Relaxed point defects in Cs3GaO3 (C2/m)

Each is one defect in a periodic cell, named by the atoms that it adds and removes. Nearby atoms may have rearranged, and its site needn't be the most stable one. Unless it was free, the lattice is the bulk crystal's, which may come from another functional.

Ga in place of one Cs atom (Cs23Ga9O24, charge +2), loosely relaxed in r2SCAN:
56
Lattice="-5.8051 -6.0673 7.0192 -5.8051 6.0673 7.0192 -9.5699 -6.0673 -6.9923" pbc="T T T"
Ga -11.499 -6.052 -4.436
O -9.562 -6.06 -4.311
Cs -6.877 -3.385 -3.576
Cs -10.807 -3.07 -3.322
O -11.532 -6.06 -2.49
Ga -9.571 -6.063 -2.369
O -4.914 -1.554 -1.763
O -8.909 -4.541 -1.56
Cs -14.215 -6.07 -1.194
O -12.575 -1.293 -0.951
Cs -7.653 -2.34 -0.148
Cs -11.487 -8.211 0.149
Cs -11.491 -3.928 0.155
Ga -11.78 -0.003 0.253
Cs -15.163 -9.931 0.444
Cs -15.147 -2.192 0.443
Cs -8.687 -6.067 1.228
Cs -5.116 0.006 1.166
O -10.792 -1.295 1.263
O -2.623 -1.487 1.748
O -14.172 -7.569 1.799
O -14.187 -4.573 1.828
O -6.072 -4.569 1.762
Ga -9.804 0 2.233
O -7.931 -0.033 2.283
Ga -13.343 -6.074 2.501
O -11.412 -6.066 2.504
Cs -8.916 -3.13 3.406
Cs -12.697 -2.692 3.458
Cs -16.642 -2.967 3.677
Cs -5.024 -2.936 3.735
Cs -4.991 2.932 3.731
O -9.869 0.029 4.097
Ga -7.915 -0.003 4.299
O -13.254 -6.102 4.452
Ga -11.366 -6.078 4.471
Cs -15.764 -6.03 4.769
Ga -19.197 -6.069 4.939
O -7.253 -1.521 5.091
O -7.218 1.509 5.071
O -10.737 -4.528 5.258
O -14.726 -1.524 5.459
Cs -8.224 -6.062 5.918
Cs -12.002 0.005 5.955
O -18.419 -4.779 6.097
Cs -13.462 -3.714 6.891
Cs -9.561 -2.6 7.041
Cs -9.551 2.601 7.049
Cs -7.15 -0.003 8.081
O -16.52 -4.776 8.207
O -8.427 -4.544 8.781
O -11.878 -1.507 8.778
Ga -11.232 -0.005 9.625
O -9.286 0.007 10.086
Cs -14.7 -2.943 10.436
O -11.46 -0.014 11.601

Ga in place of one Cs atom (Cs23Ga9O24, charge +1, atomic moments summing to 0.6 μB), relaxed in r2SCAN:
56
Lattice="-5.8051 -6.0673 7.0192 -5.8051 6.0673 7.0192 -9.5699 -6.0673 -6.9923" pbc="T T T"
Ga -11.559 -6.057 -4.357
O -9.634 -6.063 -4.287
Cs -6.871 -3.384 -3.612
Cs -10.743 -2.95 -3.342
O -11.555 -6.068 -2.415
Ga -9.599 -6.068 -2.362
O -4.915 -1.545 -1.759
O -8.902 -4.547 -1.57
Cs -14.221 -6.073 -1.193
O -12.592 -1.325 -1.092
Cs -7.542 -2.48 -0.081
Cs -11.511 -8.258 0.09
Cs -11.521 -3.88 0.096
Cs -15.101 -10.036 0.463
Cs -15.098 -2.089 0.464
Ga -12.071 0.004 0.46
Cs -8.748 -6.067 1.188
O -10.686 -1.33 1.196
Cs -5.138 0.005 1.168
O -14.12 -7.575 1.697
O -14.142 -4.562 1.749
O -6.122 -4.566 1.704
O -2.681 -1.5 1.828
O -2.678 1.53 1.848
Ga -9.784 -0.005 2.167
O -7.896 -0.036 2.288
Ga -13.35 -6.076 2.467
O -11.402 -6.05 2.501
Cs -8.958 -3.12 3.391
Cs -12.692 -2.672 3.411
Cs -16.588 -3.098 3.658
Cs -5.022 -2.961 3.747
Cs -4.98 2.964 3.757
O -9.869 0.025 4.052
Ga -7.927 -0.008 4.292
O -13.283 -6.14 4.389
Ga -11.394 -6.079 4.462
Ga -19.165 -6.059 4.855
O -7.281 -1.528 5.1
O -7.242 1.509 5.074
O -10.766 -4.534 5.274
Cs -15.651 -6.036 5.444
O -14.71 -1.525 5.446
Cs -8.234 -6.06 5.908
O -18.413 -4.718 5.922
Cs -11.991 0.007 5.91
Cs -13.334 -3.567 6.95
Cs -9.502 -2.575 7.074
Cs -9.493 2.574 7.074
O -16.454 -4.747 8.181
Cs -7.089 -0.003 8.173
O -11.924 -1.506 8.728
Ga -11.273 -0.001 9.58
O -9.34 0.007 9.968
Cs -14.729 -2.956 10.412
O -11.467 -0.003 11.543
